Relaxed surfaces of BiScNa2Te4 (P2/m)

Miller indices refer to the conventional cell with roughly a = 7.5 Å, b = 4.3 Å, c = 7.8 Å, beta = 108.7°. A slab's termination, or an adsorbate's site, needn't be the most stable one. Unless it was free, the lattice is the bulk crystal's, which may come from another functional.

A (111) slab (4 Bi, 8 Na, 4 Sc and 16 Te atoms), relaxed in r2SCAN+rVV10:
32
Lattice="8.7251 0 0 -0.0018 8.9532 0 0 0 24.5511" pbc="T T F"
Te 4.487 4.146 7.323
Te 8.564 0.042 7.526
Te 8.563 4.168 7.476
Na 6.508 6.573 7.595
Na 2.163 6.533 7.652
Te 4.45 0.028 7.788
Bi 2.168 2.246 7.786
Sc 6.508 2.153 7.96
Na 4.361 4.46 10.437
Na 8.685 4.481 10.596
Bi 8.667 8.851 10.582
Te 2.252 2.102 10.72
Sc 4.349 8.899 10.68
Te 6.457 2.087 10.773
Te 6.419 6.81 10.785
Te 2.267 6.803 10.868
Te 4.301 0.049 13.683
Te 0.149 0.042 13.766
Te 4.316 4.75 13.831
Te 0.111 4.765 13.778
Sc 2.217 6.906 13.871
Na 6.608 2.372 13.955
Bi 6.624 6.955 13.97
Na 2.207 2.393 14.114
Sc 0.06 4.699 16.591
Bi 4.4 4.607 16.765
Te 2.118 6.824 16.763
Na 4.405 0.319 16.899
Na 0.06 0.279 16.956
Te 6.729 6.811 17.025
Te 6.73 2.684 17.075
Te 2.081 2.706 17.228

A (10-1) slab (3 Bi, 6 Na, 3 Sc and 12 Te atoms), relaxed in r2SCAN+rVV10 with the first 8 atoms held:
24
Lattice="4.3366 0 0 0 9.0018 0 0 0 30.7016" pbc="T T F"
Na 2.168 2.362 13.72
Te 0 4.819 13.743
Sc 2.168 6.863 13.72
Te 0 8.907 13.697
Te 2.168 6.943 16.683
Na 0 0.224 16.844
Bi 0 4.725 16.844
Te 2.168 2.507 17.004
Te 0 4.156 7.275
Te 0 0.219 7.441
Na 2.168 6.61 7.494
Sc 2.168 2.284 7.767
Na 0 4.541 10.439
Bi 0 -0.001 10.548
Te 2.168 2.252 10.58
Te 2.168 6.811 10.742
Te 0 4.702 19.927
Te 0 0.607 20.002
Sc 2.168 2.707 20.034
Na 2.168 7.095 20.02
Bi 0 0.386 22.915
Te 2.168 2.717 22.901
Na 0 4.986 23.114
Te 2.168 7.282 23.217

A (001) slab (4 Bi, 8 Na, 4 Sc and 16 Te atoms), relaxed in r2SCAN+rVV10:
32
Lattice="7.5711 0 0 0 8.6732 0 0 0 29.7557" pbc="T T F"
Na 5.013 4.438 7.816
Na 1.238 2.073 8.109
Te 6.109 2.115 9.365
Te 6.177 6.602 9.423
Te 2.595 4.343 9.513
Te 2.702 8.618 9.513
Bi 7.449 4.376 11.063
Sc 3.756 2.136 11.206
Sc 3.827 6.517 11.206
Bi 0.127 8.661 11.19
Te 1.38 2.207 12.905
Te 4.953 4.322 12.851
Te 1.371 6.476 12.887
Te 4.993 8.672 12.853
Na 2.546 0.007 14.823
Na 6.336 2.161 14.879
Na 2.539 4.344 14.933
Na 6.32 6.498 14.877
Te 3.715 2.14 16.869
Te 0.092 4.335 16.903
Te 3.706 6.543 16.851
Te 0.132 8.659 16.905
Sc 1.259 2.18 18.549
Sc 1.329 6.473 18.55
Bi 4.959 4.324 18.566
Bi 5.207 0.039 18.693
Te 2.49 0.006 20.243
Te 2.383 4.281 20.243
Te 6.48 2.265 20.333
Te 6.547 6.452 20.39
Na 3.847 6.41 21.647
Na 0.072 0.102 21.94
